Relaxed structures from a DFT study of CHF3 adsorbed on Si0.5Ge0.5(100)-(2×1), with one Cl on each dimer atom

They can include metastable forms and reference structures, such as a clean host or a free molecule. Learned potentials proposed many of the starting structures, and made any amorphous part.

A slab (CCl8F3Ge28H17Si28), relaxed in r2SCAN+rVV10 with the first 32 atoms held:
85
Lattice="11.0667 0 0 0 11.0667 0 0 0 28" pbc="T T F"
H 3.596 0.844 5.008
H 9.13 0.837 5.006
H 4.705 1.918 5.013
H 10.255 1.961 5.027
H 0.814 3.579 5.035
H 6.37 3.603 5.013
H 1.926 4.693 5.019
H 7.489 4.716 5.039
H 9.122 6.337 5.039
H 3.593 6.367 5
H 4.722 7.495 5.027
H 10.248 7.492 5.04
H 0.82 9.111 5.042
H 6.348 9.117 5.04
H 1.931 10.231 5.012
H 7.464 10.232 5.009
Ge 2.767 0 5.954
Ge 8.3 0 5.954
Si 0 2.767 5.954
Ge 5.533 2.767 5.954
Ge 2.767 5.533 5.954
Si 8.3 5.533 5.954
Si 0 8.3 5.954
Si 5.533 8.3 5.954
Si 1.383 1.383 7.337
Ge 6.917 1.383 7.337
Si 4.15 4.15 7.337
Ge 9.683 4.15 7.337
Si 1.383 6.917 7.337
Si 6.917 6.917 7.337
Ge 4.15 9.683 7.337
Ge 9.683 9.683 7.337
Si 2.725 2.804 8.667
Si 0.047 5.514 8.697
Ge 5.537 5.533 8.717
Ge 2.753 8.281 8.735
Si 8.258 8.301 8.682
Si 5.546 11.048 8.71
Ge 0.001 0.044 8.756
Ge 8.331 2.743 8.779
Ge 4.114 1.383 9.986
Ge 9.66 6.898 9.986
Si 1.365 4.125 10.12
Si 6.937 4.164 10.061
Si 1.4 9.702 10.059
Si 9.714 1.4 10.215
Ge 4.163 6.923 10.208
Ge 6.904 9.665 10.156
Ge 5.538 2.774 11.367
Si 8.281 5.541 11.374
Ge 11.053 8.322 11.365
Si 2.769 11.056 11.375
Si 0.034 2.766 11.565
Ge 2.728 5.491 11.588
Si 5.537 8.306 11.628
Ge 8.338 11.06 11.613
Si 1.432 1.295 12.824
Si 6.969 6.846 12.845
Si 4.103 9.768 12.845
Ge 6.833 1.414 12.926
Ge 4.219 4.099 12.931
Ge 9.653 4.227 12.861
Ge 1.294 6.963 12.916
Si 9.772 9.628 12.895
Si 5.014 0.444 14.128
Ge 3.27 2.181 14.107
Ge 7.762 3.322 14.132
Si 6.04 5.093 14.12
Si 10.546 6.037 14.144
Ge 8.811 7.781 14.088
Ge 2.247 8.878 14.09
Si 0.48 10.607 14.081
Cl 11.057 0.067 15.997
Cl 5.57 5.631 16.041
Cl 5.492 11.001 16.048
Cl 2.728 2.688 16.141
Cl 10.999 5.55 16.079
Cl 8.258 8.316 16.107
Cl 2.764 8.389 16.134
Cl 8.273 2.846 16.175
H 2.773 5.505 17.223
C 2.842 5.615 18.306
F 3.773 6.523 18.631
F 1.67 6.015 18.815
F 3.175 4.452 18.878
